Relaxed surfaces of FeNiSi4 (I41/amd)

Miller indices refer to the conventional cell with roughly a = 5.3 Å, c = 10.6 Å. A slab's termination, or an adsorbate's site, needn't be the most stable one. Unless it was free, the lattice is the bulk crystal's, which may come from another functional.

A (112) slab (8 Fe, 8 Ni and 32 Si atoms), relaxed in r2SCAN:
48
Lattice="6.5587 0 0 0 7.5527 0 0 0 24.9804" pbc="T T F"
Si 1.649 0.994 7.243
Si 4.929 2.783 7.243
Si 1.668 4.685 7.22
Si 4.947 6.644 7.22
Fe 6.045 0.927 7.875
Fe 2.766 2.849 7.875
Ni 6.021 4.733 7.888
Ni 2.742 6.596 7.888
Si 3.853 0.955 8.613
Si 0.574 2.821 8.613
Si 3.844 4.706 8.676
Si 0.565 6.623 8.676
Si 6.049 0.918 10.163
Si 2.769 2.858 10.163
Si 6.019 4.744 10.213
Si 2.739 6.584 10.213
Ni 3.847 0.945 10.948
Ni 0.568 2.832 10.948
Fe 3.852 4.718 10.968
Fe 0.572 6.611 10.968
Si 1.652 0.931 11.712
Si 4.932 2.845 11.712
Si 1.675 4.739 11.699
Si 4.954 6.59 11.699
Si 3.815 0.962 13.281
Si 0.535 2.814 13.281
Si 3.837 4.707 13.268
Si 0.558 6.622 13.268
Fe 1.638 0.941 14.012
Fe 4.917 2.835 14.012
Ni 1.642 4.721 14.032
Ni 4.922 6.608 14.032
Si 6.029 0.968 14.768
Si 2.75 2.808 14.768
Si 5.999 4.694 14.818
Si 2.72 6.635 14.818
Si 1.645 0.93 16.305
Si 4.925 2.847 16.305
Si 1.636 4.731 16.367
Si 4.915 6.597 16.367
Ni 6.027 0.956 17.092
Ni 2.748 2.82 17.092
Fe 6.003 4.703 17.106
Fe 2.724 6.626 17.106
Si 3.84 4.77 17.737
Si 0.561 6.559 17.737
Si 3.821 0.908 17.76
Si 0.542 2.868 17.76

A (111) slab (12 Fe, 12 Ni and 48 Si atoms), relaxed in r2SCAN:
72
Lattice="7.5527 0 0 -3.7763 11.3703 0 0 0 24.8651" pbc="T T F"
Si 0.921 7.978 7.228
Si 4.749 7.936 7.263
Fe -0.955 9.251 7.537
Ni 2.847 9.265 7.614
Si -0.999 4.803 8.113
Si 2.87 4.812 8.103
Si 0.895 10.402 8.114
Si -2.795 10.504 8.056
Ni 0.951 6.042 8.438
Fe 4.705 6.05 8.439
Si 0.905 1.583 8.849
Si -0.959 7.325 8.812
Si 2.844 7.323 8.88
Si 4.76 1.629 8.958
Fe -0.929 2.848 9.239
Ni 2.807 2.821 9.274
Si 0.923 4.13 9.744
Si 4.727 4.127 9.735
Si -0.944 9.838 9.756
Si 2.817 9.841 9.828
Fe 0.931 11.104 10.231
Ni -2.83 11.087 10.305
Si 6.594 0.999 10.648
Si 4.693 6.651 10.636
Si 2.846 0.986 10.699
Si 0.964 6.652 10.678
Ni -0.942 7.92 11.076
Fe 2.827 7.929 11.1
Si -0.919 3.483 11.451
Si 2.816 3.462 11.533
Si 0.957 9.199 11.532
Si -2.847 9.149 11.565
Fe 0.943 4.731 11.95
Ni 4.732 4.721 11.978
Si 2.818 5.996 12.344
Si -0.921 6.003 12.406
Si 0.959 0.357 12.521
Si 4.697 0.35 12.459
Fe 2.834 1.623 12.915
Ni 6.597 1.632 12.887
Si 0.961 2.892 13.332
Si -0.957 8.525 13.333
Si 2.847 8.574 13.3
Si 4.695 2.871 13.414
Fe -2.827 9.795 13.765
Ni 0.942 9.804 13.789
Si 0.931 5.367 14.166
Si 4.735 5.355 14.217
Si -0.964 11.071 14.187
Si 2.86 11.072 14.229
Fe -0.931 6.62 14.634
Ni 2.83 6.637 14.56
Si 4.736 7.883 15.037
Si 2.853 2.224 15.122
Si 6.602 2.226 15.13
Si 0.944 7.885 15.109
Ni 0.969 3.532 15.592
Fe 4.705 3.505 15.626
Si -0.984 4.724 15.907
Si 2.871 4.77 16.016
Si -2.844 10.401 15.985
Si 0.959 10.399 16.053
Ni 2.825 0.312 16.427
Fe 6.624 0.303 16.426
Si 0.907 1.542 16.762
Si 4.775 1.551 16.752
Si 2.795 7.22 16.809
Si -0.895 7.322 16.751
Fe 0.955 8.473 17.328
Ni 4.706 8.458 17.251
Si -0.921 9.745 17.637
Si 2.804 9.788 17.602

A (110) slab (6 Fe, 6 Ni and 24 Si atoms), relaxed in r2SCAN:
36
Lattice="6.5587 0 0 -2.21 6.1751 0 0 0 23.6223" pbc="T T F"
Fe -0.553 1.544 7.037
Si 3.798 0.818 7.11
Si 1.656 2.27 7.11
Ni 1.622 4.631 7.1
Si -0.533 3.793 7.228
Si 3.777 5.47 7.228
Si 0.534 0.778 8.925
Si 4.919 2.309 8.925
Si 2.722 3.862 8.99
Fe -1.658 4.631 8.961
Si 0.522 5.401 8.99
Ni 2.727 1.544 9.053
Ni -0.553 1.544 10.841
Si 3.831 0.744 10.916
Si 1.623 2.343 10.916
Si -0.556 3.88 10.86
Fe 1.622 4.631 10.856
Si 3.8 5.382 10.86
Si 2.726 3.832 12.707
Si 0.518 5.431 12.707
Si 0.549 0.793 12.762
Fe 2.727 1.544 12.767
Si 4.905 2.295 12.762
Ni -1.658 4.631 12.782
Si 3.827 0.774 14.632
Si 1.627 2.313 14.632
Ni 1.622 4.631 14.57
Fe -0.553 1.544 14.662
Si -0.571 3.866 14.697
Si 3.814 5.397 14.697
Si 0.572 0.705 16.394
Si 4.882 2.382 16.394
Ni 2.727 1.544 16.522
Si 2.693 3.905 16.512
Si 0.551 5.357 16.512
Fe -1.658 4.631 16.585

A (103) slab (16 Fe, 16 Ni and 64 Si atoms), relaxed in r2SCAN:
96
Lattice="10.0029 0 0 2.8513 10.2935 0 0 0 26.0231" pbc="T T F"
Si 6.235 1.105 7.2
Si 6.882 3.501 7.282
Ni 8.382 1.777 7.563
Si 1.41 4.801 7.745
Si 2.384 8.044 7.711
Si 9.897 0.087 7.811
Si 10.52 2.595 7.843
Fe 3.15 6.062 8.227
Fe 2.078 0.831 8.262
Si 4.021 2.017 8.396
Si 4.612 4.319 8.493
Si 5.997 9.117 8.528
Si 5.326 6.786 8.558
Fe 5.092 0.013 8.78
Fe 6.764 5.013 8.847
Ni 10.748 6.789 8.929
Si 9.434 8.623 9.23
Si 7.452 0.66 9.327
Si 8.281 3.252 9.333
Si 8.767 5.797 9.255
Ni 10.401 4.138 9.723
Ni 11.737 9.132 9.66
Si 1.841 2.244 10.04
Si 3.989 10 10.035
Si 2.551 4.903 10.108
Si 3.23 7.363 10.107
Ni 3.975 3.122 10.466
Ni 5.355 8.151 10.52
Si 5.388 1.304 10.697
Si 6.153 3.843 10.718
Si 6.852 6.404 10.733
Si 7.506 8.986 10.716
Fe 7.531 2.043 11.128
Fe 9.038 7.237 11.066
Si 8.965 0.293 11.516
Si 9.66 2.857 11.542
Si 10.4 5.444 11.61
Si 11.129 7.995 11.584
Fe 1.093 1.101 11.852
Fe 2.534 6.21 11.97
Si 3.226 1.887 12.295
Si 3.967 4.452 12.348
Si 4.654 6.952 12.319
Si 5.37 9.65 12.273
Ni 4.713 0.092 12.568
Ni 6.158 5.21 12.603
Si 6.836 0.933 13.022
Si 7.538 3.398 13.001
Si 8.279 6.081 12.997
Si 8.946 8.544 13.027
Ni 11.067 9.415 13.421
Ni 9.661 4.239 13.456
Si 1.145 2.444 13.728
Si 1.852 4.974 13.75
Si 2.568 7.673 13.704
Si 3.255 10.173 13.675
Fe 4.688 8.414 14.053
Fe 3.278 3.23 14.171
Si 6.096 6.629 14.439
Si 6.825 9.18 14.413
Si 4.713 1.474 14.481
Si 5.409 4.038 14.507
Fe 6.843 2.288 14.895
Fe 8.187 7.388 14.957
Si 8.221 0.488 15.305
Si 8.986 3.027 15.326
Si 9.718 5.638 15.307
Si 10.372 8.221 15.29
Ni 1.867 6.473 15.504
Ni 0.396 1.209 15.557
Si 3.992 7.261 15.916
Si 4.671 9.721 15.915
Si 2.53 2.087 15.983
Si 3.232 4.625 15.988
Ni 3.973 0.193 16.3
Ni 5.487 5.493 16.363
Si 6.093 1.078 16.69
Si 6.921 3.671 16.696
Si 7.79 6.002 16.793
Si 8.458 8.828 16.768
Ni 6.477 7.835 17.094
Fe 9.281 4.318 17.243
Fe 10.461 9.612 17.177
Si 9.761 0.012 17.53
Si 11.228 5.508 17.495
Si 11.899 7.839 17.465
Si 10.352 2.314 17.627
Fe 2.293 3.5 17.761
Fe 4.072 8.563 17.796
Si 3.854 1.736 18.18
Si 4.477 4.244 18.212
Si 4.838 6.58 18.312
Si 5.812 9.824 18.278
Ni 5.992 2.554 18.46
Si 7.492 0.83 18.741
Si 8.139 3.226 18.823
